Relaxed surfaces of V7Nb5O30 (P2)

Miller indices refer to the conventional cell with roughly a = 9.3 Å, b = 4.1 Å, c = 14.6 Å, beta = 108.4°. A slab's termination, or an adsorbate's site, needn't be the most stable one. Unless it was free, the lattice is the bulk crystal's, which may come from another functional.

A (010) slab (15 Nb, 90 O and 21 V atoms), relaxed in r2SCAN+rVV10 with the first 50 atoms held:
126
Lattice="9.2615 0 0 4.6111 13.9135 0 0 0 29.1415" pbc="T T F"
O 4.631 0 11.694
V 0 0 11.759
Nb 4.582 4.55 11.783
Nb 9.29 9.363 11.783
O 0 0 13.346
V 4.631 0 13.281
Nb 9.295 4.555 13.258
Nb 4.577 9.359 13.258
O 7.667 5.634 13.525
O 6.205 8.28 13.525
O 3.103 1.033 13.633
O 8.115 2.961 13.588
O 1.621 3.41 13.572
O 4.584 4.548 13.55
O 10.366 6.21 13.608
O 3.506 7.703 13.608
O 9.288 9.365 13.55
O 12.252 10.504 13.572
O 5.757 10.952 13.588
O 10.769 12.88 13.633
O 5.692 1.491 13.651
O 8.18 12.422 13.651
V 2.302 2.202 14.566
V 6.937 2.23 14.574
V 2.306 6.957 14.573
Nb 6.936 6.957 14.568
V 6.936 11.683 14.574
V 11.571 11.712 14.566
O 7.732 1.051 15.509
O 1.048 1.489 15.487
O 6.208 3.439 15.546
O 2.998 5.729 15.535
O 10.874 8.184 15.535
O 7.665 10.474 15.546
O 12.825 12.425 15.487
O 6.14 12.863 15.509
O 3.449 2.944 15.574
O 9.296 4.556 15.591
O 5.64 6.196 15.621
O 8.233 7.718 15.621
O 4.577 9.358 15.591
O 10.423 10.969 15.574
O 4.631 0 15.794
V 0 0 15.859
Nb 4.582 4.55 15.883
Nb 9.29 9.363 15.883
O 0 0 17.447
V 4.631 0 17.382
Nb 9.295 4.555 17.359
Nb 4.577 9.359 17.359
O 9.346 4.513 7.28
O 4.526 9.4 7.28
O 4.631 0 7.456
V 4.631 0 9.009
Nb 9.292 4.546 8.966
Nb 4.58 9.368 8.966
O 7.668 5.675 9.245
O 6.205 8.238 9.245
O 8.077 2.946 9.336
O 1.626 3.364 9.339
O 10.405 6.209 9.347
O 3.468 7.704 9.347
O 12.247 10.549 9.339
O 5.796 10.968 9.336
O 3.125 1.073 9.391
O 5.734 1.467 9.427
O 8.139 12.447 9.427
O 10.748 12.84 9.391
V 2.306 2.197 10.343
V 2.306 6.957 10.322
Nb 6.936 6.957 10.31
V 11.567 11.716 10.343
V 6.943 2.226 10.353
V 6.929 11.687 10.353
O 3.052 5.703 11.249
O 10.821 8.211 11.249
O 7.775 1.08 11.316
O 1.06 1.43 11.259
O 3.47 2.997 11.319
O 6.15 3.475 11.264
O 5.628 6.141 11.334
O 8.245 7.772 11.334
O 7.723 10.439 11.264
O 10.403 10.917 11.319
O 12.813 12.483 11.259
O 6.097 12.834 11.316
O 9.295 4.557 11.503
O 4.578 9.357 11.503
O 4.581 4.547 17.638
O 9.292 9.367 17.638
O 3.153 1.062 17.835
O 8.151 3.009 17.85
O 1.577 3.451 17.848
O 7.731 5.621 17.827
O 6.141 8.293 17.827
O 12.296 10.462 17.848
O 5.722 10.905 17.85
O 10.72 12.851 17.835
O 5.709 1.438 17.862
O 10.357 6.147 17.892
O 3.515 7.766 17.892
O 8.164 12.475 17.862
V 2.307 2.201 18.787
V 6.941 2.221 18.791
V 2.306 6.957 18.829
Nb 6.936 6.957 18.838
V 6.932 11.693 18.791
V 11.566 11.713 18.787
O 7.738 1.079 19.748
O 1.071 1.471 19.697
O 12.802 12.443 19.697
O 6.134 12.835 19.748
O 3.402 2.924 19.835
O 6.205 3.381 19.778
O 3.01 5.771 19.803
O 10.863 8.142 19.803
O 7.667 10.532 19.778
O 10.471 10.989 19.835
O 5.697 6.173 19.908
O 8.176 7.74 19.908
V 0 0 20.122
Nb 4.578 4.534 20.182
Nb 9.295 9.379 20.182
O 0 0 21.676
O 4.561 4.482 21.868
O 9.312 9.431 21.868

A (010) slab (25 Nb, 150 O and 35 V atoms), relaxed in r2SCAN+rVV10 with the first 78 atoms held:
210
Lattice="9.2615 0 0 4.6111 13.9135 0 0 0 37.3427" pbc="T T F"
O 7.732 1.051 15.509
O 1.048 1.489 15.487
O 6.208 3.439 15.546
O 2.998 5.729 15.535
O 10.874 8.184 15.535
O 7.665 10.474 15.546
O 12.825 12.425 15.487
O 6.14 12.863 15.509
O 3.449 2.944 15.574
O 9.296 4.556 15.591
O 5.64 6.196 15.621
O 8.233 7.718 15.621
O 4.577 9.358 15.591
O 10.423 10.969 15.574
O 4.631 0 15.794
V 0 0 15.859
Nb 4.582 4.55 15.883
Nb 9.29 9.363 15.883
O 0 0 17.447
V 4.631 0 17.382
Nb 9.295 4.555 17.359
Nb 4.577 9.359 17.359
O 7.667 5.634 17.625
O 6.205 8.28 17.625
O 3.103 1.033 17.734
O 8.115 2.961 17.689
O 1.621 3.41 17.673
O 4.584 4.548 17.651
O 10.366 6.21 17.709
O 3.506 7.703 17.709
O 9.288 9.365 17.651
O 12.252 10.504 17.673
O 5.757 10.952 17.689
O 10.769 12.88 17.734
O 5.692 1.491 17.751
O 8.18 12.422 17.751
V 2.302 2.202 18.667
V 6.937 2.23 18.674
V 2.306 6.957 18.674
Nb 6.936 6.957 18.669
V 6.936 11.683 18.674
V 11.571 11.712 18.667
O 7.732 1.051 19.61
O 1.048 1.489 19.587
O 6.208 3.439 19.647
O 2.998 5.729 19.635
O 10.874 8.184 19.635
O 7.665 10.474 19.647
O 12.825 12.425 19.587
O 6.14 12.863 19.61
O 3.449 2.944 19.675
O 9.296 4.556 19.692
O 5.64 6.196 19.722
O 8.233 7.718 19.722
O 4.577 9.358 19.692
O 10.423 10.969 19.675
O 4.631 0 19.895
V 0 0 19.96
Nb 4.582 4.55 19.984
Nb 9.29 9.363 19.984
O 0 0 21.547
V 4.631 0 21.482
Nb 9.295 4.555 21.459
Nb 4.577 9.359 21.459
O 7.667 5.634 21.726
O 6.205 8.28 21.726
O 3.103 1.033 21.835
O 8.115 2.961 21.79
O 1.621 3.41 21.773
O 4.584 4.548 21.751
O 10.366 6.21 21.81
O 3.506 7.703 21.81
O 9.288 9.365 21.751
O 12.252 10.504 21.773
O 5.757 10.952 21.79
O 10.769 12.88 21.835
O 5.692 1.491 21.852
O 8.18 12.422 21.852
O 9.342 4.539 7.288
O 4.53 9.374 7.288
O 4.631 0 7.451
V 4.631 0 9.004
Nb 9.292 4.555 8.975
Nb 4.58 9.359 8.975
O 8.065 2.967 9.34
O 1.637 3.38 9.333
O 7.675 5.691 9.273
O 6.198 8.223 9.273
O 12.236 10.534 9.333
O 5.808 10.946 9.34
O 3.133 1.081 9.39
O 5.733 1.471 9.417
O 10.406 6.216 9.379
O 3.467 7.697 9.379
O 8.14 12.443 9.417
O 10.74 12.833 9.39
V 2.312 2.21 10.337
Nb 6.936 6.957 10.348
V 11.561 11.704 10.337
V 6.93 2.237 10.352
V 2.306 6.957 10.358
V 6.942 11.677 10.352
O 1.052 1.438 11.225
O 12.821 12.475 11.225
O 7.768 1.076 11.291
O 3.46 3.001 11.343
O 6.129 3.465 11.286
O 3.046 5.701 11.291
O 10.827 8.213 11.291
O 7.744 10.448 11.286
O 10.413 10.912 11.343
O 6.104 12.838 11.291
O 5.624 6.126 11.361
O 8.249 7.787 11.361
O 9.296 4.552 11.48
O 4.576 9.362 11.48
V 0 0 11.714
O 4.631 0 11.682
Nb 4.57 4.55 11.838
Nb 9.303 9.364 11.838
Nb 9.294 4.555 13.231
Nb 4.579 9.359 13.231
O 0 0 13.3
V 4.631 0 13.264
O 7.669 5.659 13.494
O 6.204 8.254 13.494
O 3.107 1.043 13.62
O 5.697 1.495 13.636
O 8.094 2.97 13.569
O 1.624 3.398 13.552
O 4.591 4.563 13.589
O 10.38 6.212 13.587
O 3.492 7.702 13.587
O 9.281 9.35 13.589
O 12.249 10.515 13.552
O 5.779 10.943 13.569
O 8.175 12.419 13.636
O 10.766 12.87 13.62
V 2.301 2.202 14.563
V 6.936 2.23 14.57
V 2.306 6.957 14.57
Nb 6.936 6.957 14.567
V 6.937 11.684 14.57
V 11.572 11.712 14.563
V 2.302 2.202 22.772
V 6.936 2.229 22.778
V 2.306 6.957 22.778
Nb 6.936 6.957 22.771
V 6.936 11.684 22.778
V 11.57 11.711 22.772
O 7.736 1.06 23.723
O 1.054 1.492 23.702
O 12.819 12.421 23.702
O 6.136 12.854 23.723
O 3.429 2.952 23.796
O 6.212 3.426 23.768
O 9.285 4.565 23.755
O 3.002 5.746 23.756
O 10.87 8.168 23.756
O 4.587 9.348 23.755
O 7.66 10.487 23.768
O 10.443 10.961 23.796
O 5.665 6.195 23.855
O 8.207 7.719 23.855
O 4.631 0 24.031
V 0 0 24.076
Nb 4.585 4.55 24.113
Nb 9.288 9.364 24.113
Nb 9.304 4.55 25.507
Nb 4.568 9.364 25.507
V 4.631 0 25.618
O 0 0 25.658
O 4.584 4.542 25.865
O 9.289 9.372 25.865
O 8.153 3.013 26.031
O 1.574 3.442 26.022
O 7.747 5.618 25.998
O 6.126 8.295 25.998
O 12.299 10.471 26.022
O 5.72 10.901 26.031
O 3.152 1.058 26.063
O 5.708 1.446 26.081
O 10.367 6.136 26.057
O 3.506 7.777 26.057
O 8.165 12.468 26.081
O 10.72 12.856 26.063
V 2.301 2.21 26.992
V 6.951 2.23 26.99
V 2.306 6.957 27
Nb 6.936 6.957 26.997
V 6.922 11.683 26.99
V 11.572 11.704 26.992
O 7.746 1.082 27.944
O 1.07 1.478 27.903
O 12.802 12.435 27.903
O 6.126 12.832 27.944
O 3.392 2.945 28.038
O 6.215 3.389 27.98
O 3.019 5.782 27.979
O 10.853 8.131 27.979
O 7.657 10.524 27.98
O 10.481 10.968 28.038
O 5.704 6.176 28.078
O 8.168 7.737 28.078
V 0 0 28.323
Nb 4.584 4.544 28.376
Nb 9.288 9.369 28.376
O 0 0 29.876
O 4.568 4.508 30.063
O 9.305 9.406 30.063
